Relaxed crystal structures

Cu5Zn2Si (I4/mmm), relaxed in r2SCAN:
{"group": "I4/mmm", "cell": {"a": 3.744, "c": 13.73}, "sites": [["Cu", "2a", 0, 0, 0], ["Cu", "8g", 0, 0.5, 0.1205], ["Zn", "4e", 0, 0, 0.2472], ["Si", "2b", 0, 0, 0.5]]}

ScCu4Si2 (P42/mnm), relaxed in r2SCAN:
{"group": "P4_2/mnm", "cell": {"a": 7.062, "c": 3.798}, "sites": [["Sc", "2a", 0, 0, 0], ["Cu", "8i", 0.1555, 0.5925, 0], ["Si", "4f", 0.2838, 0.2838, 0]]}

MgCu2Si (Fm-3m), relaxed in r2SCAN:
{"group": "Fm-3m", "cell": {"a": 5.949}, "sites": [["Mg", "4a", 0, 0, 0], ["Si", "4b", 0.5, 0.5, 0.5], ["Cu", "8c", 0.25, 0.25, 0.25]]}

Cu2ZnSi (Fm-3m), relaxed in r2SCAN:
{"group": "Fm-3m", "cell": {"a": 5.85}, "sites": [["Zn", "4a", 0, 0, 0], ["Si", "4b", 0.5, 0.5, 0.5], ["Cu", "8c", 0.25, 0.25, 0.25]]}

Mg6Cu16Si7 (Fm-3m), relaxed in PBEsol:
{"group": "Fm-3m", "cell": {"a": 11.557}, "sites": [["Mg", "24e", 0.2965, 0, 0], ["Cu", "32f", 0.12, 0.12, 0.12], ["Cu", "32f", 0.3319, 0.3319, 0.3319], ["Si", "4a", 0, 0, 0], ["Si", "24d", 0, 0.25, 0.25]]}

Cu16Zn6Si7 (Fm-3m), relaxed in r2SCAN:
{"group": "Fm-3m", "cell": {"a": 11.417}, "sites": [["Zn", "24e", 0.2927, 0, 0], ["Cu", "32f", 0.122, 0.122, 0.122], ["Cu", "32f", 0.3432, 0.3432, 0.3432], ["Si", "4a", 0, 0, 0], ["Si", "24d", 0, 0.25, 0.25]]}

Cu22Si7 (Fm-3m), relaxed in r2SCAN:
{"group": "Fm-3m", "cell": {"a": 11.294}, "sites": [["Cu", "24e", 0.2619, 0, 0], ["Cu", "32f", 0.1259, 0.1259, 0.1259], ["Cu", "32f", 0.3556, 0.3556, 0.3556], ["Si", "4a", 0, 0, 0], ["Si", "24d", 0, 0.25, 0.25]]}
